Relaxed point defects in LiAlTe2 (Pna21)

Each is one defect in a periodic cell, named by the atoms that it adds and removes. Nearby atoms may have rearranged, and its site needn't be the most stable one. Unless it was free, the lattice is the bulk crystal's, which may come from another functional.

Al in place of one Te atom (Al13Li12Te23, charge +1), loosely relaxed in r2SCAN:
48
Lattice="-7.4903 0 7.1877 0 -8.9953 7.1877 7.4903 8.9953 7.1877" pbc="T T T"
Al 1.011 2.36 3.481
Li -0.902 -1.387 3.782
Te -0.256 3.36 5.973
Te -4.119 1.131 6.235
Te -0.553 -5.558 6.296
Te 3.36 1.026 6.306
Te 3.152 5.65 6.375
Te -0.648 -1.22 6.47
Al 0.605 -3.409 7.24
Al -3.182 -1.106 7.248
Li 0.745 1.06 7.23
Li 4.514 3.363 7.226
Te 0.653 5.548 9.812
Te 4.215 8.047 9.821
Te -3.641 -5.532 9.869
Te 0.459 -3.656 9.868
Te -7.116 -3.48 9.859
Te 4.211 -1.137 9.867
Te -3.335 -0.973 9.872
Te -2.808 3.381 9.914
Te 0.715 1.147 9.971
Te 4.389 3.263 9.991
Al -1.212 -5.709 10.527
Al -4.468 -7.851 10.804
Li 3.129 -3.481 10.816
Li -0.673 -1.145 10.798
Al 3.195 1.076 10.803
Al 6.852 3.306 10.845
Al -0.363 3.369 10.815
Li 3.188 5.636 10.801
Li -4.627 -3.158 10.919
Al -4.113 1.333 10.872
Te 3.241 1.017 13.429
Te -0.391 3.379 13.447
Te -4.384 -3.345 13.62
Te -0.639 -1.287 13.567
Te 3.06 5.769 13.576
Te -0.683 7.723 13.595
Li -6.799 -7.949 13.746
Li -2.847 -5.601 14.329
Li 4.31 3.4 14.303
Al 0.656 -3.423 14.366
Al -3.121 -1.187 14.438
Al 4.308 -1.149 14.382
Al 0.57 5.592 14.422
Li 0.674 1.013 14.465
Te 0.509 1.078 17.272
Li -0.733 -1.302 18.018

Al in place of one Te atom (Al13Li12Te23, charge +3), relaxed in r2SCAN:
48
Lattice="-7.4903 0 7.1877 0 -8.9953 7.1877 7.4903 8.9953 7.1877" pbc="T T T"
Te 0.924 1.319 2.574
Li -0.656 -0.907 3.212
Al 0.382 -3.023 5.575
Te -0.817 -0.84 6.093
Te 3.195 0.962 6.232
Te -0.393 3.483 6.207
Te -4.291 1.123 6.314
Te -0.724 -5.278 6.401
Te 3.022 5.674 6.548
Al -3.232 -1.093 7.185
Li 0.69 1.19 7.282
Li 4.309 3.321 7.325
Al 0.856 -4.681 8.609
Te -3.098 -1.151 9.825
Te 4.198 7.876 9.936
Te -2.896 -5.734 10.015
Te 4.17 -1.051 9.991
Te 0.708 1.309 10.037
Te -3.003 3.276 9.983
Te 0.464 5.626 9.951
Te -6.801 -3.534 10.1
Te 4.471 3.287 10.119
Al -0.389 -5.604 10.794
Al -4.128 1.059 10.795
Al 6.962 3.224 10.846
Al -4.188 -7.872 10.888
Li -0.592 -0.918 10.925
Al -0.534 3.437 10.925
Li 3.038 5.561 10.858
Li -4.123 -3.495 10.958
Al 3.16 1.164 10.957
Li 3.471 -3.427 11.103
Te -0.824 -1.27 13.642
Te 3.11 1.045 13.567
Te -0.579 3.509 13.579
Te 2.992 5.741 13.629
Te -0.796 7.866 13.705
Te -4.782 -3.4 14.043
Li -6.903 -7.82 14.154
Li -2.932 -5.686 14.364
Al 0.503 5.741 14.351
Al 0.532 -3.331 14.518
Al 4.18 -1.128 14.517
Li 0.5 1.087 14.482
Li 4.105 3.391 14.52
Al -3.268 -1.127 14.573
Te 0.777 1.154 17.271
Li -0.699 -1.081 18.096

Al in place of one Te atom (Al13Li12Te23, charge +5), loosely relaxed in r2SCAN:
48
Lattice="-7.4903 0 7.1877 0 -8.9953 7.1877 7.4903 8.9953 7.1877" pbc="T T T"
Li -0.796 -1.288 3.331
Te -0.166 3.383 6.044
Te -0.831 -1.038 6.171
Te -0.363 -5.572 6.432
Te 3.302 0.872 6.361
Te -4.17 1.326 6.382
Te 3.17 5.64 6.665
Te 6.758 7.847 6.813
Al 0.368 -3.114 7.028
Al -3.282 -1.1 7.212
Li 0.679 0.999 7.197
Li 4.391 3.284 7.488
Te 0.674 -3.697 9.63
Te -3.214 -5.712 9.752
Te -3.178 -1.297 9.838
Te 0.232 5.59 9.835
Te -7.003 -3.596 9.914
Te 0.668 1.196 9.935
Te 4.157 -1.139 10.042
Te -3.482 3.193 9.998
Te 4.064 7.949 10.055
Te 4.365 3.281 10.271
Al -4.398 -7.794 10.844
Li -4.498 -3.535 10.844
Li -0.533 -1.111 10.814
Li 2.852 5.587 10.775
Al -1.074 -5.126 10.915
Al 6.898 3.262 10.876
Al -0.341 3.356 10.895
Al 3.131 1.086 10.972
Al -3.675 0.854 11.064
Li 3.072 -3.372 11.173
Te -0.598 3.41 13.459
Te 2.925 5.826 13.54
Te -0.684 -1.296 13.564
Te 3.1 1.02 13.583
Te -4.483 -3.351 13.661
Li 4.29 3.437 14.085
Al 0.651 -3.354 14.428
Li 0.526 1.052 14.501
Al 0.477 5.592 14.477
Li -2.412 -5.731 14.624
Al 4.208 -1.088 14.615
Al -3.051 -1.225 14.654
Al -5.351 -5.53 15.05
Te 0.558 1.033 17.366
Li -0.855 -1.261 18.399
Li 0.667 0.844 20.173

Al in place of one Te atom (Al13Li12Te23, charge -1), relaxed in r2SCAN:
48
Lattice="-7.4903 0 7.1877 0 -8.9953 7.1877 7.4903 8.9953 7.1877" pbc="T T T"
Te 0.754 1.099 2.79
Li -0.662 -1.145 3.508
Te -0.509 -5.555 6.168
Te -0.717 -1.192 6.232
Te 3.278 1.017 6.231
Te -4.297 1.058 6.274
Te -0.517 3.366 6.296
Te 3.066 5.676 6.5
Al -3.138 -1.109 7.178
Li 0.655 1.041 7.153
Li 4.422 3.342 7.172
Al 0.431 -3.333 7.343
Te -6.956 -3.475 9.82
Te -3.018 -1.087 9.833
Te 4.257 -1.002 9.846
Al 0.496 -3.33 9.89
Te 0.679 1.3 9.933
Te 4.422 3.31 9.928
Te 0.467 5.599 9.866
Te 4.215 7.946 9.866
Te -2.972 -5.735 9.996
Te -3.159 3.347 10.016
Al -4.293 -7.819 10.822
Al -0.381 -5.567 10.769
Li -4.334 -3.416 10.783
Al -4.251 1.058 10.78
Al 3.172 1.176 10.79
Al 6.922 3.328 10.77
Al -0.622 3.421 10.788
Li 3.072 5.592 10.798
Li 3.09 -3.168 11.01
Li -0.417 -0.923 10.962
Te 3.238 1.061 13.424
Te -0.49 3.446 13.422
Te -4.503 -3.299 13.575
Te -0.695 -1.237 13.636
Te 3.067 5.721 13.572
Te -0.711 7.798 13.574
Li -6.881 -7.849 14.404
Li -3.113 -5.573 14.387
Al 0.523 -3.435 14.407
Al -3.219 -1.198 14.396
Al 4.284 -1.125 14.432
Li 0.656 1.094 14.357
Li 4.445 3.397 14.413
Al 0.566 5.648 14.391
Te 0.707 1.197 17.112
Li -0.653 -1.05 17.985

Al in place of one Te atom (Al13Li12Te23, charge -3), loosely relaxed in r2SCAN:
48
Lattice="-7.4903 0 7.1877 0 -8.9953 7.1877 7.4903 8.9953 7.1877" pbc="T T T"
Te 0.646 1.125 2.813
Li -0.695 -1.182 3.538
Te -0.409 -5.548 6.189
Te 3.291 1.079 6.214
Te -0.652 -1.241 6.263
Te -4.273 0.961 6.28
Te -0.481 3.395 6.314
Te 3.024 5.713 6.278
Li 0.67 1.038 7.157
Li 4.389 3.43 7.15
Al -3.042 -1.136 7.269
Li -2.896 -5.55 7.372
Al 0.57 -3.365 7.536
Te -6.905 -3.499 9.828
Te 4.151 -1.113 9.849
Te 4.185 7.869 9.819
Al -0.061 -3.108 9.919
Te -3.036 -0.994 9.913
Te 4.448 3.28 9.93
Te 0.533 5.591 9.87
Te 0.712 1.267 9.962
Te -3.15 3.412 9.966
Te -2.906 -5.794 10.091
Li 2.572 -3.396 10.631
Li -4.168 -3.432 10.728
Al -4.333 1.147 10.718
Al -0.618 3.404 10.736
Al -4.342 -7.843 10.791
Al -0.137 -5.409 10.761
Al 3.206 1.13 10.807
Al 6.957 3.301 10.799
Li 3.113 5.555 10.854
Li -0.564 -0.84 11.058
Te 3.337 1.085 13.447
Te -0.492 3.46 13.399
Te -4.425 -3.239 13.498
Te 3.131 5.688 13.626
Te -0.678 7.77 13.565
Te -0.649 -1.158 13.728
Li -3.122 -5.594 14.307
Li -6.841 -7.869 14.433
Al 0.552 -3.409 14.397
Al 4.292 -1.189 14.396
Al -3.201 -1.144 14.378
Li 0.726 1.156 14.37
Al 0.614 5.627 14.398
Te 0.596 1.121 17.109
Li -0.752 -1.131 17.957

Al in place of one Te atom (Al13Li12Te23, charge +2, atomic moments summing to 0.4 μB), relaxed in r2SCAN:
48
Lattice="-7.4903 0 7.1877 0 -8.9953 7.1877 7.4903 8.9953 7.1877" pbc="T T T"
Al 1.174 2.628 3.59
Li -0.822 -1.384 3.735
Te -0.267 3.353 6.029
Te -4.106 1.112 6.239
Te -0.552 -5.603 6.288
Te 3.348 1.041 6.297
Te 3.124 5.659 6.4
Te -0.655 -1.253 6.459
Al 0.598 -3.447 7.16
Al -3.197 -1.145 7.212
Li 0.753 0.981 7.245
Li 4.504 3.39 7.244
Te -3.556 -5.6 9.836
Te 0.516 -3.65 9.85
Te -7.079 -3.521 9.844
Te -3.364 -1.028 9.847
Te 0.597 5.558 9.826
Te 4.248 8.005 9.836
Te 4.19 -1.114 9.858
Te -2.864 3.359 9.927
Te 0.694 1.163 9.963
Te 4.385 3.258 9.989
Al -1.23 -5.429 10.738
Al -4.435 -7.899 10.816
Li -0.707 -1.085 10.797
Al 3.175 1.093 10.817
Al 6.853 3.292 10.832
Al -0.393 3.367 10.832
Li 3.163 5.626 10.78
Li 3.201 -3.426 10.868
Li -4.607 -3.242 10.897
Al -4.059 1.253 10.88
Te 3.218 1.013 13.438
Te -0.418 3.36 13.45
Te -0.672 -1.271 13.547
Te 3.043 5.74 13.544
Li -6.798 -8.004 13.576
Te -4.382 -3.349 13.606
Te -0.705 7.693 13.583
Li 4.319 3.394 14.245
Li -2.938 -5.605 14.361
Al 0.643 -3.354 14.397
Al -3.146 -1.184 14.439
Al 4.304 -1.142 14.396
Al 0.562 5.573 14.409
Li 0.662 1.011 14.468
Te 0.541 1.072 17.272
Li -0.755 -1.273 18.02

Al in place of one Te atom (Al13Li12Te23, charge +4, atomic moments summing to 0.5 μB), relaxed in r2SCAN:
48
Lattice="-7.4903 0 7.1877 0 -8.9953 7.1877 7.4903 8.9953 7.1877" pbc="T T T"
Li -0.802 -1.263 3.378
Te -0.252 3.394 6.127
Te -0.791 -1.058 6.202
Te -4.201 1.223 6.338
Te -0.494 -5.534 6.374
Te 3.291 0.868 6.362
Te 3.135 5.641 6.587
Al 0.37 -3.163 7.076
Al -3.25 -1.119 7.198
Li 0.669 1.007 7.236
Li 4.423 3.303 7.379
Te 0.614 -3.537 9.726
Te -3.19 -5.694 9.815
Te -3.241 -1.271 9.839
Te -7.007 -3.548 9.909
Te 0.367 5.584 9.887
Te 4.185 -1.142 10.036
Te 0.649 1.201 9.964
Te 4.085 7.942 9.983
Te -3.159 3.219 10.07
Te 4.356 3.256 10.147
Al -4.365 -7.82 10.843
Li -0.575 -1.11 10.806
Li 2.953 5.563 10.799
Li -4.517 -3.522 10.907
Al 3.118 1.086 10.93
Al 6.86 3.313 10.85
Al -0.48 3.365 10.878
Al -1.055 -5.052 10.972
Li 3.102 -3.415 11.091
Al -3.572 0.898 11.09
Te 3.114 1.011 13.548
Te -0.529 3.399 13.486
Te -0.715 -1.315 13.571
Te 2.971 5.786 13.556
Te -4.492 -3.428 13.725
Te -0.717 7.822 13.908
Li 4.265 3.413 14.167
Li -2.61 -5.733 14.523
Al 0.637 -3.356 14.473
Al 4.229 -1.114 14.542
Li 0.536 1.022 14.5
Al 0.508 5.592 14.469
Al -3.094 -1.257 14.644
Al -5.484 -5.659 15.183
Te 0.584 1.099 17.353
Li -0.786 -1.235 18.303
Li 0.612 0.933 20.184

Al in place of one Te atom (Al13Li12Te23, charge -2, atomic moments summing to 0.2 μB), relaxed in r2SCAN:
48
Lattice="-7.4903 0 7.1877 0 -8.9953 7.1877 7.4903 8.9953 7.1877" pbc="T T T"
Te 0.68 1.153 2.806
Li -0.662 -1.144 3.524
Te -0.45 -5.533 6.197
Te -0.678 -1.222 6.247
Te 3.27 1.037 6.217
Te -4.283 1.031 6.27
Te -0.507 3.393 6.296
Te 3.046 5.696 6.393
Al -3.088 -1.11 7.202
Li 0.646 1.045 7.154
Li 4.397 3.379 7.15
Al 0.541 -3.336 7.484
Te -6.939 -3.482 9.825
Te 4.208 7.9 9.85
Te 4.192 -1.085 9.854
Te -3.083 -1.039 9.85
Te 0.692 1.269 9.95
Te 4.445 3.27 9.924
Te 0.496 5.591 9.86
Te -2.977 -5.778 10.014
Al 0.327 -3.146 9.978
Te -3.112 3.328 9.983
Al -0.332 -5.433 10.744
Li -4.274 -3.427 10.748
Al -4.317 1.092 10.749
Al -4.299 -7.851 10.813
Li 2.918 -3.371 10.829
Al 3.184 1.131 10.794
Al 6.945 3.319 10.804
Al -0.594 3.399 10.77
Li 3.09 5.549 10.812
Li -0.564 -0.893 11
Te 3.286 1.071 13.432
Te -0.491 3.451 13.415
Te -4.455 -3.267 13.516
Te 3.096 5.713 13.588
Te -0.695 7.787 13.57
Te -0.677 -1.173 13.689
Li -6.869 -7.851 14.423
Li -3.109 -5.564 14.356
Al 0.524 -3.408 14.39
Al -3.211 -1.174 14.392
Al 4.29 -1.154 14.413
Li 0.698 1.133 14.379
Li 4.508 3.408 14.45
Al 0.589 5.638 14.394
Te 0.683 1.166 17.135
Li -0.71 -1.09 17.963

One interstitial Li atom (Al24Li25Te48, charge +1), relaxed in r2SCAN:
97
Lattice="7.4903 8.9953 -7.1877 7.4903 -8.9953 -7.1877 -14.9807 0 -7.1877" pbc="T T T"
Te 0.694 1.216 -18.773
Li -0.657 -1.103 -17.958
Al 3.162 1.145 -17.924
Te -4.211 1.098 -15.311
Te 3.311 1.094 -15.313
Te -0.458 3.468 -15.316
Te 3.051 -3.274 -15.202
Te -4.477 -3.202 -15.234
Te -0.676 -1.222 -15.19
Te 6.811 -1.206 -15.175
Te -4.475 5.634 -15.209
Li -3.157 -5.434 -14.498
Li -6.837 -7.892 -14.359
Al -6.957 -3.333 -14.356
Al -3.17 -1.098 -14.361
Al 11.798 -1.123 -14.352
Li -6.803 1.098 -14.354
Li 0.707 1.106 -14.394
Li 8.169 1.097 -14.356
Li -3.034 3.394 -14.368
Al 0.569 -3.362 -14.334
Al 4.318 -1.132 -14.347
Li 4.423 3.453 -14.348
Al -6.973 5.616 -14.33
Al 0.587 5.653 -14.335
Te -3.209 7.976 -11.759
Te -2.996 -5.741 -11.659
Te -6.977 -3.418 -11.722
Te 0.522 -3.417 -11.704
Te 7.978 -3.425 -11.722
Te -3.222 -1.058 -11.732
Te 4.243 -1.057 -11.721
Te 11.74 -1.049 -11.721
Te -6.982 5.552 -11.693
Te 0.524 5.572 -11.713
Te 0.708 -7.777 -11.607
Te 4.456 -5.703 -11.601
Te -6.761 1.199 -11.574
Te 0.723 1.218 -11.617
Te 8.204 1.217 -11.588
Te -3.01 3.305 -11.61
Te 4.458 3.294 -11.588
Te 11.95 3.298 -11.602
Al -8.037 -5.605 -10.76
Al 6.952 -5.621 -10.752
Li -4.38 -3.396 -10.813
Li 3.116 -3.395 -10.759
Li 10.572 -3.383 -10.811
Li -8.136 -1.086 -10.76
Li -0.633 -1.07 -10.781
Li 6.837 -1.084 -10.772
Al -4.25 1.148 -10.782
Al 3.205 1.145 -10.754
Al 10.696 1.148 -10.757
Al -0.519 3.362 -10.764
Al 6.95 3.365 -10.75
Li -4.371 5.595 -10.786
Li 3.112 5.591 -10.76
Al -0.503 -5.601 -10.729
Al -8.015 3.341 -10.744
Li -0.613 7.874 -10.728
Te 3.262 -7.926 -8.153
Te -4.09 1.098 -8.154
Te -0.483 -5.559 -8.115
Te 7.017 -5.552 -8.121
Te -11.705 1.055 -8.1
Te 3.253 1.076 -8.117
Te -7.978 3.402 -8.083
Te -0.456 3.436 -8.133
Te 6.994 3.418 -8.11
Te -4.431 -3.26 -8.033
Te 3.072 -3.284 -7.986
Te -8.201 -1.162 -7.96
Te -0.655 -1.211 -8.009
Te 6.791 -1.179 -7.996
Te 3.071 5.713 -7.99
Te 6.806 7.787 -7.989
Li -6.602 1.118 -7.255
Li 4.422 -5.591 -7.187
Al 0.584 -3.358 -7.156
Al -10.747 -1.228 -7.23
Al -3.139 -1.136 -7.181
Al 4.303 -1.117 -7.157
Li 0.673 1.101 -7.164
Li 4.408 3.405 -7.162
Li -3.03 3.456 -7.182
Al 0.576 5.633 -7.166
Li -9.279 1.16 -6.039
Te 0.492 -3.428 -4.525
Te -3.237 -1.075 -4.549
Te 4.252 -1.055 -4.516
Te 0.713 1.212 -4.38
Te 4.47 3.302 -4.377
Li 3.088 -3.406 -3.617
Li -0.65 -1.094 -3.578
Al -4.238 1.125 -3.589
Al 3.213 1.146 -3.582

Al in place of one Li atom (Al25Li23Te48, charge +2), relaxed in r2SCAN:
96
Lattice="7.4903 8.9953 -7.1877 7.4903 -8.9953 -7.1877 -14.9807 0 -7.1877" pbc="T T T"
Te 0.714 1.212 -18.853
Al 3.301 1.128 -17.954
Li -0.677 -1.125 -17.931
Te -4.259 1.065 -15.286
Te 3.219 1.054 -15.341
Te -0.476 3.406 -15.341
Te -4.422 -3.294 -15.184
Te 3.045 -3.309 -15.171
Te -0.701 -1.211 -15.182
Te 6.79 -1.205 -15.162
Te -4.407 5.698 -15.193
Al 4.284 -1.146 -14.352
Li -6.876 1.094 -14.39
Li 4.392 3.399 -14.361
Al 0.551 5.629 -14.356
Al -6.806 -7.89 -14.341
Li -3.059 -5.552 -14.347
Al -6.87 -3.369 -14.283
Al 0.555 -3.366 -14.336
Al -3.187 -1.121 -14.327
Al 11.726 -1.059 -14.298
Li 0.649 1.075 -14.325
Li 8.124 1.102 -14.335
Li -3.061 3.372 -14.347
Al -6.852 5.628 -14.286
Te 7.99 -3.46 -11.69
Te -6.969 -3.431 -11.674
Te 0.487 -3.424 -11.708
Te -3.26 -1.077 -11.704
Te 4.229 -1.058 -11.723
Te 11.733 -1.048 -11.683
Te -7.001 5.567 -11.679
Te 0.478 5.557 -11.728
Te -3.243 7.879 -11.673
Te 0.698 -7.789 -11.591
Te -3.023 -5.698 -11.599
Te 4.434 -5.7 -11.554
Te -6.777 1.212 -11.609
Te 0.704 1.204 -11.569
Te 8.17 1.209 -11.556
Te -3.037 3.279 -11.584
Te 4.437 3.29 -11.581
Te 11.898 3.283 -11.602
Al 6.94 -5.685 -10.835
Al -8.11 -5.578 -10.766
Li 3.074 -3.376 -10.762
Li 10.577 -3.398 -10.767
Li -8.133 -1.068 -10.771
Li -0.666 -1.092 -10.759
Li 6.813 -1.107 -10.777
Al 6.926 3.377 -10.752
Li 3.07 5.583 -10.769
Al -0.519 -5.628 -10.739
Li -4.371 -3.404 -10.736
Al -4.285 1.131 -10.746
Al 3.199 1.135 -10.745
Al 10.653 1.134 -10.717
Al -8.026 3.335 -10.738
Al -0.545 3.357 -10.748
Li -4.405 5.539 -10.733
Li -0.625 7.892 -10.744
Te 3.225 -7.893 -8.117
Te 7.02 -5.663 -8.093
Te -0.5 -5.565 -8.11
Te -11.798 1.051 -8.077
Te -4.219 1.07 -8.114
Te 3.295 1.062 -8.108
Te -7.978 3.421 -8.112
Te -0.456 3.446 -8.114
Te 6.977 3.525 -8.11
Te -4.45 -3.282 -7.985
Te 3.04 -3.291 -7.985
Te 6.779 -1.31 -7.997
Te -8.2 -1.187 -7.999
Te -0.7 -1.212 -7.991
Te 3.09 5.747 -7.977
Te 6.851 7.897 -7.953
Li 4.354 -5.588 -7.161
Al 0.538 -3.364 -7.156
Al -3.19 -1.132 -7.152
Li -6.8 1.1 -7.17
Li 0.678 1.083 -7.227
Li -3.058 3.404 -7.166
Al 0.569 5.647 -7.152
Al -10.651 -1.2 -7.093
Al 4.288 -1.15 -7.144
Li 4.396 3.41 -7.146
Te 0.491 -3.433 -4.519
Te -3.26 -1.077 -4.512
Te 4.249 -1.066 -4.496
Te 0.682 1.156 -4.432
Te 4.44 3.291 -4.358
Li 3.071 -3.402 -3.599
Li -0.675 -1.114 -3.614
Al -4.306 1.119 -3.572
Al 3.167 1.138 -3.636

Li in place of one Al atom (Al23Li25Te48, charge -2), relaxed in r2SCAN:
96
Lattice="7.4903 8.9953 -7.1877 7.4903 -8.9953 -7.1877 -14.9807 0 -7.1877" pbc="T T T"
Te 0.655 1.23 -18.736
Li -0.689 -1.087 -17.93
Al 3.147 1.152 -17.947
Te -4.228 1.047 -15.302
Te 3.265 1.084 -15.307
Te -4.378 -3.293 -15.194
Te 3.037 -3.276 -15.18
Te -0.643 -1.153 -15.154
Te 6.77 -1.213 -15.175
Te -0.549 3.411 -15.232
Te -4.472 5.721 -15.179
Li -6.907 -7.856 -14.353
Li -3.105 -5.528 -14.388
Al 0.535 -3.341 -14.352
Al -3.187 -1.209 -14.407
Li -6.859 1.05 -14.383
Li 8.12 1.099 -14.36
Li -3.139 3.398 -14.351
Li 4.401 3.422 -14.354
Al -6.973 5.638 -14.35
Al 0.512 5.628 -14.357
Li -6.957 -3.333 -14.337
Al 4.278 -1.121 -14.332
Al 11.762 -1.113 -14.338
Li 0.684 1.123 -14.341
Te 7.937 -3.466 -11.692
Te 0.483 -3.437 -11.711
Te -3.252 -1.059 -11.737
Te 4.211 -1.051 -11.702
Te 11.692 -1.06 -11.71
Te -7.033 5.56 -11.712
Te 0.471 5.576 -11.711
Te -3.287 7.943 -11.711
Te 0.668 -7.788 -11.58
Te -3.072 -5.696 -11.587
Te 4.415 -5.717 -11.62
Te -7.008 -3.432 -11.625
Te -6.814 1.2 -11.583
Te 0.678 1.221 -11.581
Te 8.185 1.214 -11.595
Te -3.081 3.295 -11.572
Te 4.435 3.29 -11.58
Te 11.945 3.293 -11.577
Al -0.585 -5.63 -10.754
Li -4.473 -3.382 -10.778
Li -8.162 -1.159 -10.775
Li -0.687 -1.094 -10.774
Al -4.314 1.11 -10.767
Al -8.069 3.349 -10.751
Al -0.578 3.377 -10.757
Al 6.937 3.356 -10.751
Li -4.438 5.603 -10.768
Li 3.066 5.595 -10.764
Li -0.695 7.904 -10.764
Al 6.897 -5.691 -10.675
Al -8.024 -5.544 -10.695
Li 3.085 -3.413 -10.74
Li 10.552 -3.4 -10.698
Li 6.808 -1.091 -10.707
Al 3.169 1.148 -10.723
Al 10.684 1.162 -10.737
Te 3.21 -7.917 -8.111
Te 6.986 -5.616 -8.149
Te -0.499 -5.546 -8.119
Te -11.777 1.088 -8.115
Te -4.251 1.056 -8.124
Te 3.131 1.112 -8.104
Te -7.969 3.436 -8.118
Te 6.989 3.429 -8.116
Te -0.531 3.457 -8.126
Te -4.469 -3.289 -7.98
Te 3.053 -3.238 -7.972
Te -8.224 -1.198 -7.976
Te -0.733 -1.224 -7.995
Te 6.74 -1.113 -8.02
Te 3.021 5.722 -7.987
Te 6.766 7.794 -7.993
Li 4.47 -5.572 -7.196
Al 0.573 -3.351 -7.159
Al -10.723 -1.105 -7.165
Al 4.349 -1.041 -7.198
Li -6.842 1.094 -7.17
Li 0.579 1.103 -7.193
Li -3.116 3.404 -7.186
Li 4.382 3.397 -7.176
Al -3.22 -1.142 -7.145
Al 0.531 5.632 -7.112
Te 0.473 -3.428 -4.521
Te -3.274 -1.053 -4.509
Te 4.219 -1.048 -4.541
Te 0.683 1.202 -4.454
Te 4.418 3.283 -4.4
Li 3.093 -3.397 -3.599
Li -0.663 -1.071 -3.583
Al 3.158 1.121 -3.571
Al -4.321 1.156 -3.556
